Relaxed structures from a DFT study of H on N's site at the threading mixed (a+c) dislocation in GaN (P63mc)

They can include metastable forms and reference structures, such as a clean host or a free molecule. Learned potentials proposed many of the starting structures, and made any amorphous part.

The defect in the dipole's cell (Ga336HN335), relaxed in r2SCAN:
672
Lattice="19.2073 -19.3712 2.4399 18.9034 19.3712 -3.2153 0 0 10.3674" pbc="T T T"
N 16.967 11.986 -1.852
N 21.716 9.215 -1.771
N 20.179 11.982 -1.75
N 23.342 11.998 -1.791
N 15.501 14.834 -1.785
N 18.743 14.766 -1.648
N 21.93 14.763 -1.632
Ga 28.034 7.471 -1.507
Ga 13.688 10.143 -1.536
Ga 15.301 7.279 -1.373
Ga 26.448 10.175 -1.372
N 20.63 17.536 -1.428
N 17.453 17.57 -1.438
Ga 16.901 10.11 -1.264
Ga 15.353 12.937 -1.295
Ga 24.91 7.433 -1.199
Ga 23.3 10.163 -1.177
Ga 24.939 12.922 -1.185
Ga 26.613 4.729 -1.123
Ga 18.55 7.346 -1.133
Ga 21.757 7.391 -1.08
Ga 20.118 10.132 -1.142
Ga 18.582 12.895 -1.117
Ga 21.779 12.908 -1.085
Ga 17.167 15.691 -0.988
Ga 20.335 4.613 -0.906
Ga 23.506 4.656 -0.932
Ga 20.368 15.671 -0.932
Ga 28.573 2.099 -0.773
Ga 25.445 1.93 -0.682
Ga 19.084 18.449 -0.71
Ga 35.337 0.963 -0.63
Ga 32.209 1.228 -0.613
Ga 19.14 1.823 -0.619
Ga 22.296 1.871 -0.625
Ga 30.285 -0.518 -0.507
N 32.556 4.78 -0.397
Ga 21.052 -0.925 -0.292
Ga 24.201 -0.883 -0.316
Ga 27.306 -0.771 -0.303
N 7.073 4.637 -0.281
Ga 12.851 0.539 -0.128
Ga 34.159 3.777 -0.125
N 10.348 4.57 -0.113
N 8.858 7.389 -0.061
Ga 26.204 -3.638 0.016
Ga 9.88 0.841 0.029
Ga 6.729 0.912 0.038
Ga 3.564 0.918 0.05
N 10.524 10.197 0.108
N 31.338 -4.421 0.188
Ga 29.486 -3.619 0.239
N 12.119 7.313 0.226
Ga 16.793 -3.797 0.315
Ga 5.439 3.694 0.262
Ga 8.65 3.662 0.33
N 29.552 4.813 0.274
N 13.719 4.399 0.407
N 27.979 7.482 0.431
N 13.732 10.157 0.435
Ga 7.207 6.465 0.454
Ga 11.925 3.572 0.556
Ga 10.427 6.406 0.643
N 15.335 7.269 0.599
N 26.405 10.191 0.571
N 12.207 -4.764 0.723
Ga 31.182 4.054 0.696
N 24.892 7.424 0.746
N 16.924 10.113 0.701
N 15.388 12.957 0.673
Ga 15.399 -6.581 0.83
Ga 31.292 -6.33 0.766
N 26.592 4.699 0.818
N 18.57 7.325 0.83
N 20.12 10.133 0.815
N 23.28 10.17 0.773
N 18.582 12.913 0.842
N 24.896 12.951 0.764
N 10.645 -7.427 0.879
N 17.135 4.496 0.934
Ga 29.608 6.625 0.881
N 21.762 7.376 0.874
Ga 12.085 9.193 0.877
N 21.755 12.93 0.869
N 33.474 -1.66 0.98
N 23.523 4.627 1.019
Ga 13.676 6.279 1.024
N 17.158 15.725 0.973
N 20.336 15.705 1.024
N 20.366 4.579 1.053
Ga 28.018 9.288 1.058
Ga 13.717 12.024 1.097
N 7.552 -7.379 1.233
Ga 13.848 -4.048 1.182
N 28.643 2.022 1.164
Ga 15.286 9.158 1.2
N 19.046 18.493 1.244
Ga 12.279 -6.574 1.33
N 9.227 -4.66 1.263
Ga 33.13 -3.555 1.265
N 35.352 1.028 1.33
N 32.239 1.338 1.312
N 19.172 1.777 1.34
N 22.334 1.836 1.332
N 25.493 1.887 1.276
Ga 26.501 6.546 1.314
Ga 24.879 9.257 1.342
N 30.289 -0.516 1.427
N 16.014 1.63 1.356
Ga 28.187 3.853 1.411
Ga 16.956 6.391 1.411
Ga 18.515 9.193 1.412
Ga 16.946 11.971 1.365
Ga 23.343 11.996 1.443
Ga 15.491 14.786 1.427
Ga 10.693 -9.226 1.496
N 6.162 -4.603 1.494
Ga 23.37 6.486 1.524
Ga 21.719 9.227 1.46
Ga 20.164 11.974 1.476
N 11.2 -1.982 1.56
N 24.234 -0.918 1.638
N 27.342 -0.818 1.633
Ga 15.605 3.505 1.591
Ga 20.191 6.449 1.555
Ga 18.721 14.74 1.574
Ga 21.911 14.747 1.597
N 8.056 -1.847 1.681
N 14.761 -1.372 1.701
N 17.904 -1.06 1.723
N 21.079 -0.965 1.664
Ga 35.141 -0.862 1.741
Ga 18.811 3.65 1.75
Ga 25.13 3.746 1.689
Ga 9.165 -6.496 1.777
Ga 10.832 -3.819 1.846
N 4.895 -1.83 1.759
Ga 32.125 -0.587 1.844
N 12.834 0.568 1.802
Ga 21.995 3.701 1.775
N 34.138 3.865 1.808
Ga 17.44 17.529 1.788
Ga 20.606 17.511 1.799
N 23.021 -3.71 1.942
N 19.871 -3.751 2.019
N 26.212 -3.664 1.974
N 3.59 0.943 2.005
N 6.753 0.94 1.992
N 9.894 0.881 1.98
Ga 27.145 1.065 2.011
Ga 30.365 1.499 1.996
N 23.062 -14.727 2.121
Ga 7.767 -3.704 2.132
N 29.419 -3.523 2.145
Ga 17.67 0.828 2.107
Ga 20.805 0.911 2.082
Ga 23.964 0.958 2.054
Ga 33.854 2.012 2.129
N 19.892 -14.723 2.187
N 21.621 -6.489 2.185
N 24.814 -6.461 2.167
Ga 14.655 0.575 2.25
N 5.463 3.718 2.219
N 21.624 -11.983 2.266
N 24.823 -11.973 2.251
N 23.266 -9.228 2.258
N 26.484 -9.204 2.32
N 28.056 -6.407 2.32
N 16.771 -3.883 2.252
Ga 4.633 -3.689 2.255
Ga 29.001 -1.669 2.294
N 8.679 3.696 2.292
N 16.769 -14.664 2.375
N 18.468 -11.972 2.425
N 20.09 -9.249 2.355
N 18.474 -6.539 2.369
Ga 19.552 -1.885 2.44
Ga 22.707 -1.84 2.384
Ga 25.859 -1.791 2.382
Ga 12.876 -1.396 2.403
Ga 9.704 -1.002 2.383
Ga 6.519 -0.929 2.45
N 7.228 6.484 2.414
Ga 19.604 -18.455 2.524
Ga 16.391 -2.036 2.532
Ga 3.346 -0.923 2.489
N 11.953 3.592 2.512
N 31.063 3.758 2.529
N 16.936 -9.256 2.613
N 10.462 6.425 2.609
Ga 21.47 -15.686 2.721
N 15.33 -11.934 2.741
N 31.363 -6.324 2.737
Ga 21.485 -4.625 2.686
Ga 24.652 -4.587 2.66
Ga 11.561 1.698 2.712
Ga 2.043 1.845 2.732
Ga 5.21 1.85 2.71
Ga 8.383 1.817 2.723
Ga 18.331 -15.679 2.832
Ga 23.236 -7.375 2.84
N 15.341 -6.559 2.768
Ga 27.897 -4.504 2.774
Ga 32.674 4.7 2.844
N 29.545 6.558 2.816
N 12.119 9.188 2.849
Ga 20.058 -12.921 2.936
Ga 23.219 -12.911 2.85
Ga 21.695 -10.156 2.934
Ga 24.872 -10.131 2.91
Ga 20.088 -7.412 2.947
Ga 26.441 -7.334 2.896
Ga 18.387 -4.684 2.856
Ga 7.096 4.611 2.941
Ga 28.084 -10.121 3.04
N 13.787 -9.234 3.005
N 13.729 -3.78 3.002
N 13.738 6.291 3.002
N 27.97 9.256 2.998
Ga 18.55 -10.164 3.112
Ga 10.357 4.527 3.1
N 13.73 12.05 3.068
Ga 16.933 -12.888 3.168
N 12.201 -11.885 3.192
Ga 16.969 -7.438 3.23
Ga 29.684 -7.284 3.153
N 33.164 -3.528 3.232
Ga 8.849 7.373 3.156
N 15.317 9.16 3.171
N 12.216 -6.523 3.27
Ga 15.319 -4.719 3.327
N 26.451 6.495 3.258
N 24.854 9.237 3.288
Ga 10.491 10.183 3.319
N 16.966 11.987 3.332
Ga 15.413 -10.139 3.439
N 10.637 -9.199 3.436
Ga 31.461 -4.482 3.429
N 28.099 3.745 3.352
N 16.986 6.372 3.377
Ga 12.081 7.289 3.436
N 18.532 9.19 3.373
N 21.716 9.215 3.413
N 20.178 11.983 3.433
N 23.342 11.998 3.393
N 15.494 14.838 3.397
N 15.547 3.513 3.531
Ga 29.689 4.769 3.492
N 20.186 6.424 3.512
N 23.342 6.451 3.474
N 18.741 14.766 3.535
Ga 13.825 -12.799 3.58
N 25.074 3.688 3.636
Ga 13.765 4.414 3.647
Ga 13.686 10.147 3.646
N 21.929 14.763 3.551
Ga 13.841 -7.438 3.666
N 9.105 -6.458 3.719
N 35.117 -0.817 3.696
N 18.776 3.617 3.708
N 21.953 3.657 3.729
Ga 28.038 7.466 3.674
N 17.443 17.569 3.748
N 10.737 -3.737 3.781
N 32.154 -0.538 3.784
Ga 15.301 7.281 3.81
Ga 26.449 10.174 3.811
N 20.627 17.536 3.756
Ga 12.267 -10.095 3.864
N 30.297 1.344 3.948
Ga 16.9 10.111 3.92
Ga 15.351 12.939 3.887
Ga 12.352 -4.722 3.969
N 20.76 0.862 4.036
N 23.918 0.905 4.011
N 27.106 1 3.974
Ga 24.912 7.433 3.984
Ga 20.118 10.132 4.042
Ga 23.3 10.163 4.007
Ga 24.939 12.922 3.999
Ga 10.71 -7.407 4.124
N 7.702 -3.657 4.078
N 17.627 0.787 4.057
N 33.837 2.104 4.087
Ga 17.089 4.55 4.148
Ga 26.618 4.729 4.058
Ga 18.55 7.346 4.05
Ga 21.758 7.391 4.104
Ga 18.581 12.895 4.066
Ga 21.778 12.908 4.099
N 4.583 -3.65 4.206
Ga 33.493 -1.754 4.222
N 14.621 0.547 4.183
Ga 17.164 15.69 4.195
N 22.672 -1.887 4.34
N 25.85 -1.833 4.342
N 29 -1.731 4.324
N 12.826 -1.327 4.339
N 9.645 -0.952 4.342
Ga 20.337 4.613 4.277
Ga 23.51 4.655 4.252
Ga 20.366 15.67 4.252
N 19.509 -1.938 4.394
N 3.297 -0.881 4.444
N 6.462 -0.883 4.405
Ga 30.382 -0.538 4.437
Ga 28.613 2.104 4.407
N 19.627 -18.421 4.48
Ga 7.577 -7.378 4.475
Ga 9.256 -4.685 4.507
N 16.392 -2.113 4.482
Ga 35.338 0.967 4.549
Ga 25.462 1.928 4.503
Ga 19.078 18.447 4.475
N 21.441 -4.663 4.638
N 24.635 -4.616 4.621
Ga 32.192 1.309 4.568
Ga 15.99 1.713 4.577
Ga 19.144 1.823 4.565
Ga 22.304 1.871 4.558
N 21.488 -15.662 4.675
Ga 6.155 -4.618 4.73
N 27.899 -4.553 4.741
N 11.499 1.778 4.67
N 1.993 1.887 4.686
N 5.165 1.889 4.665
N 8.342 1.863 4.68
N 18.337 -15.643 4.782
N 23.228 -12.893 4.805
N 23.217 -7.388 4.795
N 18.314 -4.739 4.8
Ga 11.149 -2.069 4.794
Ga 27.372 -0.786 4.834
N 32.605 4.838 4.776
N 20.052 -12.902 4.886
N 21.681 -10.152 4.885
N 24.877 -10.126 4.867
N 20.045 -7.43 4.894
N 26.443 -7.349 4.86
Ga 8.026 -1.881 4.908
Ga 14.736 -1.284 4.94
Ga 17.885 -0.995 4.945
Ga 21.059 -0.924 4.89
Ga 24.221 -0.881 4.859
N 7.074 4.637 4.903
N 28.107 -10.119 5.006
Ga 4.868 -1.852 4.988
N 16.906 -12.861 5.11
N 18.516 -10.161 5.057
N 29.718 -7.297 5.126
Ga 12.852 0.539 5.056
Ga 34.177 3.799 5.056
N 10.349 4.569 5.071
N 8.859 7.389 5.123
Ga 18.094 -17.507 5.24
N 16.902 -7.467 5.173
Ga 23.005 -3.677 5.169
Ga 26.206 -3.636 5.198
Ga 9.881 0.84 5.212
Ga 3.566 0.918 5.234
Ga 6.73 0.912 5.222
N 15.203 -4.808 5.264
Ga 19.86 -3.709 5.251
N 10.525 10.195 5.291
Ga 19.951 -14.756 5.421
Ga 23.102 -14.754 5.351
N 15.358 -10.153 5.38
Ga 21.623 -6.462 5.417
Ga 24.8 -6.434 5.392
N 31.325 -4.406 5.353
Ga 29.479 -3.573 5.378
Ga 5.441 3.693 5.446
N 29.534 4.843 5.437
N 12.12 7.312 5.41
N 13.761 -12.832 5.516
Ga 21.659 -11.992 5.499
Ga 24.836 -11.982 5.477
Ga 23.275 -9.217 5.487
Ga 26.473 -9.2 5.541
Ga 28.023 -6.391 5.529
Ga 16.794 -3.796 5.498
Ga 8.651 3.661 5.514
Ga 16.857 -14.706 5.617
Ga 20.12 -9.238 5.591
N 13.767 -7.472 5.605
Ga 18.497 -6.507 5.609
N 13.719 4.399 5.591
Ga 7.208 6.464 5.638
N 27.973 7.492 5.614
N 13.733 10.154 5.618
Ga 18.525 -11.986 5.664
Ga 11.925 3.572 5.74
N 12.205 -10.125 5.803
Ga 31.196 4.158 5.798
Ga 10.427 6.405 5.826
N 15.335 7.268 5.782
N 26.403 10.195 5.755
Ga 16.987 -9.261 5.854
Ga 31.287 -6.313 5.939
N 12.207 -4.764 5.906
N 24.892 7.425 5.93
N 16.925 10.112 5.885
N 15.39 12.955 5.856
N 24.895 12.952 5.947
Ga 15.402 -11.964 5.98
Ga 15.4 -6.58 6.013
N 26.592 4.7 6
N 18.571 7.325 6.013
N 20.12 10.133 5.999
N 23.28 10.171 5.957
N 18.582 12.914 6.026
N 10.645 -7.427 6.063
N 17.136 4.496 6.118
Ga 29.602 6.645 6.061
N 21.763 7.376 6.057
Ga 12.086 9.19 6.061
N 21.755 12.93 6.052
Ga 13.847 -9.259 6.248
N 33.446 -1.659 6.187
N 20.368 4.579 6.237
N 23.527 4.626 6.203
Ga 13.676 6.278 6.208
Ga 28.015 9.296 6.242
N 17.158 15.725 6.156
N 20.335 15.705 6.207
H 30.555 -0.892 6.336
Ga 13.722 12.016 6.28
Ga 12.275 -11.918 6.435
N 7.552 -7.38 6.417
N 9.227 -4.66 6.447
Ga 13.848 -4.048 6.365
Ga 33.113 -3.564 6.444
N 28.725 2.019 6.366
Ga 15.287 9.156 6.384
N 19.037 18.492 6.428
Ga 12.279 -6.574 6.514
N 35.34 1.018 6.507
N 32.159 1.293 6.526
N 16.016 1.63 6.539
N 19.176 1.777 6.524
N 22.345 1.836 6.516
N 25.521 1.884 6.461
Ga 26.501 6.549 6.498
Ga 24.878 9.258 6.526
Ga 16.948 11.969 6.549
Ga 28.191 3.863 6.579
Ga 16.957 6.391 6.595
Ga 18.516 9.193 6.596
Ga 21.719 9.227 6.643
Ga 23.342 11.996 6.626
Ga 15.498 14.783 6.613
Ga 10.693 -9.227 6.678
N 6.162 -4.603 6.678
N 11.201 -1.982 6.744
Ga 20.192 6.449 6.738
Ga 23.371 6.486 6.707
Ga 20.164 11.975 6.66
N 21.087 -0.963 6.847
N 24.249 -0.911 6.816
N 27.41 -0.814 6.796
Ga 15.606 3.504 6.775
Ga 18.722 14.741 6.758
Ga 21.91 14.748 6.781
N 4.893 -1.83 6.943
N 8.056 -1.847 6.865
N 14.763 -1.371 6.885
N 17.907 -1.059 6.907
Ga 35.126 -0.869 6.93
Ga 18.813 3.65 6.933
Ga 25.135 3.745 6.872
Ga 9.165 -6.496 6.96
Ga 10.832 -3.819 7.03
Ga 32.061 -0.586 7.018
N 12.835 0.568 6.986
Ga 21.998 3.702 6.958
N 34.119 3.838 6.991
Ga 17.425 17.529 6.971
Ga 20.601 17.512 6.983
N 23.027 -3.706 7.125
N 18.041 -17.457 7.194
N 19.875 -3.748 7.202
N 26.222 -3.655 7.162
N 3.588 0.943 7.189
N 6.753 0.94 7.176
N 9.894 0.881 7.163
Ga 23.978 0.964 7.237
Ga 27.189 1.077 7.191
N 23.065 -14.727 7.305
Ga 7.767 -3.704 7.316
N 29.423 -3.532 7.296
Ga 17.673 0.828 7.291
Ga 20.811 0.913 7.266
Ga 30.482 1.956 7.335
Ga 33.845 1.981 7.305
N 19.897 -14.721 7.371
N 24.824 -11.973 7.434
N 23.269 -9.226 7.442
N 21.625 -6.486 7.369
N 24.818 -6.457 7.351
N 16.773 -3.881 7.435
Ga 4.633 -3.689 7.439
Ga 14.656 0.576 7.433
N 5.462 3.718 7.403
N 21.628 -11.981 7.45
N 20.094 -9.246 7.538
N 26.485 -9.206 7.503
N 28.06 -6.42 7.496
N 8.679 3.696 7.476
N 16.787 -14.65 7.561
N 18.475 -11.965 7.609
N 18.477 -6.535 7.552
Ga 19.556 -1.883 7.623
Ga 22.712 -1.836 7.567
Ga 25.849 -1.778 7.559
Ga 12.877 -1.396 7.587
Ga 9.704 -1.002 7.567
Ga 6.518 -0.929 7.634
N 7.227 6.484 7.598
Ga 19.606 -18.455 7.707
Ga 16.393 -2.034 7.715
Ga 28.784 -1.834 7.662
Ga 3.344 -0.924 7.673
N 11.953 3.591 7.696
N 31.041 3.815 7.652
N 16.943 -9.247 7.796
Ga 24.655 -4.583 7.846
N 10.461 6.424 7.793
Ga 21.474 -15.686 7.905
N 15.347 -11.914 7.922
N 31.365 -6.328 7.918
Ga 21.488 -4.622 7.87
Ga 11.561 1.698 7.895
Ga 2.039 1.844 7.916
Ga 5.208 1.849 7.894
Ga 8.382 1.816 7.907
Ga 18.338 -15.677 8.016
Ga 23.22 -12.911 8.034
Ga 23.238 -7.372 8.023
N 15.343 -6.555 7.951
Ga 18.389 -4.681 8.039
Ga 27.896 -4.543 7.959
Ga 32.686 4.69 8.041
N 29.542 6.562 7.999
N 12.12 9.186 8.033
Ga 20.062 -12.919 8.12
Ga 21.697 -10.154 8.118
Ga 24.872 -10.131 8.094
Ga 20.09 -7.409 8.13
Ga 26.439 -7.34 8.081
Ga 7.095 4.61 8.125
Ga 28.085 -10.122 8.224
N 13.79 -9.229 8.188
N 13.729 -3.777 8.185
N 13.738 6.29 8.185
N 27.97 9.258 8.182
Ga 18.554 -10.16 8.296
Ga 29.69 -7.291 8.34
Ga 10.356 4.526 8.284
Ga 8.848 7.372 8.34
N 13.734 12.044 8.251
Ga 16.942 -12.878 8.352
N 12.206 -11.875 8.377
Ga 16.972 -7.432 8.414
N 33.168 -3.542 8.413
N 26.45 6.496 8.442
N 15.318 9.158 8.355
N 12.216 -6.52 8.453
Ga 15.32 -4.716 8.51
N 28.099 3.752 8.524
N 24.854 9.238 8.472
Ga 10.491 10.179 8.504
Ga 15.421 -10.125 8.623
N 10.636 -9.195 8.619
Ga 31.501 -4.514 8.647
N 16.986 6.371 8.561
Ga 12.081 7.288 8.62
N 18.533 9.189 8.557
N 15.546 3.513 8.714
Ga 29.667 4.796 8.712
N 20.185 6.424 8.695
N 23.34 6.452 8.657
Ga 13.845 -12.759 8.767
Ga 13.843 -7.433 8.849
N 25.069 3.689 8.818
Ga 13.764 4.413 8.83
N 9.105 -6.456 8.903
N 35.089 -0.821 8.881
N 32.02 -0.612 8.941
N 18.774 3.617 8.891
N 21.95 3.657 8.912
Ga 12.268 -10.085 9.046
N 10.736 -3.736 8.965
N 27.077 0.995 9.142
N 30.286 1.37 9.145
Ga 12.353 -4.719 9.152
N 17.624 0.786 9.24
N 20.755 0.861 9.219
N 23.906 0.903 9.191
N 33.826 2.073 9.248
Ga 10.71 -7.403 9.308
N 7.701 -3.656 9.261
Ga 17.088 4.549 9.331
N 4.583 -3.649 9.389
Ga 33.447 -1.755 9.384
N 14.619 0.547 9.366
N 22.66 -1.89 9.521
N 25.819 -1.835 9.513
N 28.917 -1.741 9.533
N 12.825 -1.327 9.523
N 9.644 -0.952 9.526
N 19.504 -1.939 9.577
N 3.294 -0.881 9.627
N 6.461 -0.883 9.589
N 19.621 -18.423 9.664
Ga 7.576 -7.375 9.658
Ga 9.255 -4.684 9.691
N 16.39 -2.114 9.666
N 21.439 -4.665 9.822
N 24.633 -4.619 9.804
Ga 15.988 1.713 9.761
N 5.163 1.889 9.849
N 21.485 -15.663 9.859
Ga 6.155 -4.617 9.914
N 27.901 -4.566 9.923
N 11.499 1.778 9.853
N 1.991 1.887 9.869
N 8.342 1.864 9.863
N 18.331 -15.648 9.966
N 23.226 -12.894 9.989
N 23.216 -7.389 9.978
N 26.441 -7.353 10.043
N 18.312 -4.741 9.984
Ga 11.149 -2.068 9.978
N 20.048 -12.905 10.07
N 21.679 -10.154 10.069
N 24.875 -10.128 10.051
N 20.043 -7.432 10.078
Ga 8.025 -1.88 10.092
Ga 14.735 -1.284 10.123
Ga 17.882 -0.995 10.129
N 18.513 -10.166 10.241
N 28.106 -10.121 10.189
Ga 4.866 -1.852 10.171
N 16.898 -12.871 10.295
N 29.719 -7.302 10.312
Ga 18.087 -17.512 10.424
N 16.9 -7.47 10.357
N 15.202 -4.809 10.447
Ga 19.859 -3.711 10.435
Ga 23.003 -3.679 10.354
Ga 23.1 -14.755 10.535
Ga 19.946 -14.759 10.606
N 15.355 -10.159 10.565
Ga 21.622 -6.464 10.601
Ga 24.799 -6.436 10.577
N 13.754 -12.847 10.706
Ga 21.656 -11.994 10.683
Ga 24.834 -11.983 10.661
Ga 23.273 -9.219 10.671
Ga 26.472 -9.202 10.726
Ga 28.02 -6.4 10.724
Ga 16.847 -14.718 10.8
Ga 18.52 -11.991 10.848
Ga 20.117 -9.241 10.775
N 13.767 -7.473 10.789
Ga 18.496 -6.509 10.793
N 12.204 -10.126 10.985
Ga 16.984 -9.265 11.039
Ga 15.399 -11.97 11.17
Ga 13.846 -9.26 11.433
Ga 12.274 -11.915 11.622
N 18.037 -17.461 12.377
